Relaxed structures from a DFT study of gaseous La(iPrCp)3; name: tris(isopropylcyclopentadienyl)lanthanum

They can include metastable forms and fragments. An ion may have rearranged or come apart. Learned potentials proposed many of the starting structures.

The neutral form of La(iPrCp)3 (24 C, 33 H and 1 La atoms, singlet), relaxed in ωB97X-D3(BJ):
58
pbc="F F F"
La 0.123 0.361 -0.084
C -0.083 2.556 1.627
C 0.493 1.53 2.424
C -0.258 0.728 3.468
C 0.671 0.029 4.461
C -1.165 -0.293 2.763
C 1.81 1.315 1.953
C 2.041 2.189 0.862
C 0.871 2.964 0.667
H -1.09 2.96 1.749
H -0.905 1.425 4.027
H 1.298 -0.722 3.952
H 1.342 0.751 4.951
H 0.094 -0.494 5.24
H -0.552 -1.042 2.229
H -1.791 -0.866 3.466
H -1.854 0.199 2.053
H 2.527 0.599 2.353
H 2.976 2.285 0.306
H 0.738 3.753 -0.075
C 1.812 -1.777 0.64
C 0.664 -2.43 0.111
C -0.224 -3.395 0.871
C -1.707 -3.251 0.516
C 0.252 -4.838 0.645
C 0.624 -2.152 -1.277
C 1.732 -1.33 -1.602
C 2.472 -1.103 -0.414
H 2.138 -1.823 1.68
H -0.106 -3.176 1.947
H -2.322 -3.952 1.103
H -2.081 -2.233 0.709
H -1.879 -3.471 -0.55
H 1.311 -4.95 0.923
H -0.342 -5.552 1.241
H 0.154 -5.112 -0.418
H -0.124 -2.515 -1.982
H 1.985 -0.961 -2.597
H 3.388 -0.517 -0.328
C -1.906 2.034 -1.109
C -1.059 1.736 -2.204
C -0.168 2.712 -2.942
C -0.733 3.034 -4.332
C 1.275 2.201 -3.043
C -1.241 0.36 -2.517
C -2.175 -0.185 -1.608
C -2.581 0.851 -0.726
H -2.007 3.014 -0.641
H -0.156 3.648 -2.356
H -0.762 2.127 -4.957
H -0.114 3.786 -4.85
H -1.76 3.421 -4.256
H 1.715 2.01 -2.048
H 1.321 1.264 -3.621
H 1.927 2.934 -3.544
H -0.748 -0.184 -3.324
H -2.534 -1.214 -1.599
H -3.327 0.764 0.067

The cation of La(iPrCp)3 (24 C, 33 H and 1 La atoms, charge +1, doublet), relaxed in ωB97X-D3(BJ):
58
pbc="F F F"
La 0.275 0.224 0.521
C 1.046 0.093 3.123
C 1.748 -0.981 2.521
C 1.508 -2.456 2.761
C 0.057 -2.846 2.446
C 1.885 -2.853 4.194
C 2.742 -0.414 1.678
C 2.647 1.001 1.753
C 1.599 1.315 2.649
H 0.24 0.005 3.854
H 2.171 -3.01 2.074
H -0.644 -2.342 3.129
H -0.099 -3.93 2.552
H -0.233 -2.585 1.41
H 1.762 -3.936 4.347
H 1.245 -2.331 4.924
H 2.93 -2.589 4.413
H 3.503 -0.979 1.138
H 3.302 1.716 1.251
H 1.298 2.316 2.965
C 1.303 -0.084 -2.269
C 0.102 -0.86 -2.33
C -1.032 -0.706 -3.298
C -1.051 0.658 -3.99
C -0.959 -1.85 -4.333
C 0.269 -1.992 -1.424
C 1.555 -1.963 -0.934
C 2.216 -0.769 -1.473
H 1.51 0.811 -2.855
H -1.967 -0.847 -2.728
H -1.04 1.491 -3.27
H -0.184 0.773 -4.659
H -1.957 0.758 -4.606
H -1.008 -2.84 -3.857
H -0.024 -1.791 -4.913
H -1.803 -1.767 -5.034
H -0.475 -2.772 -1.257
H 2.026 -2.706 -0.291
H 3.26 -0.499 -1.309
C -1.833 1.424 1.747
C -1.825 1.951 0.432
C -1.313 3.317 0.02
C 0.167 3.2 -0.387
C -2.146 3.946 -1.098
C -2.208 0.905 -0.448
C -2.452 -0.263 0.324
C -2.215 0.056 1.681
H -1.606 1.983 2.657
H -1.363 3.973 0.905
H 0.586 4.16 -0.725
H 0.808 2.888 0.461
H 0.291 2.497 -1.234
H -1.793 4.964 -1.326
H -2.082 3.356 -2.027
H -3.206 4.005 -0.81
H -2.356 1.005 -1.522
H -2.816 -1.22 -0.054
H -2.359 -0.61 2.532

The anion of La(iPrCp)3 (24 C, 33 H and 1 La atoms, charge -1, doublet), relaxed in ωB97X-D3(BJ):
58
pbc="F F F"
La -0.727 0.563 -0.123
C 1.1 1.348 1.917
C 0.397 0.231 2.451
C 0.966 -1.113 2.855
C 1.423 -1.092 4.323
C 2.107 -1.577 1.944
C -0.93 0.667 2.714
C -1.053 2.02 2.325
C 0.206 2.443 1.829
H 2.148 1.36 1.617
H 0.149 -1.853 2.771
H 0.596 -0.791 4.986
H 1.788 -2.083 4.649
H 2.239 -0.362 4.457
H 2.961 -0.881 1.999
H 2.469 -2.576 2.24
H 1.778 -1.619 0.895
H -1.725 0.042 3.127
H -1.959 2.626 2.372
H 0.44 3.436 1.442
C -2.872 -0.603 -1.592
C -2.353 -1.673 -0.819
C -1.682 -2.912 -1.375
C -2.724 -3.881 -1.958
C -0.808 -3.624 -0.339
C -2.662 -1.398 0.539
C -3.366 -0.169 0.598
C -3.499 0.328 -0.722
H -2.799 -0.512 -2.678
H -1.027 -2.594 -2.204
H -3.41 -4.227 -1.165
H -2.243 -4.767 -2.41
H -3.332 -3.384 -2.73
H -0.273 -4.476 -0.792
H -0.066 -2.932 0.09
H -1.42 -4.017 0.491
H -2.391 -2.018 1.396
H -3.722 0.321 1.505
H -4.005 1.248 -1.019
C 0.367 1.444 -2.609
C 1.419 1.698 -1.687
C 2.001 3.043 -1.303
C 3.322 3.295 -2.048
C 1.025 4.198 -1.535
C 1.908 0.445 -1.247
C 1.168 -0.585 -1.883
C 0.22 0.037 -2.734
H -0.218 2.195 -3.141
H 2.233 3.01 -0.224
H 3.78 4.252 -1.742
H 3.146 3.329 -3.137
H 4.045 2.487 -1.853
H 0.813 4.324 -2.61
H 1.444 5.149 -1.163
H 0.065 4.013 -1.027
H 2.718 0.301 -0.53
H 1.323 -1.659 -1.761
H -0.501 -0.474 -3.373
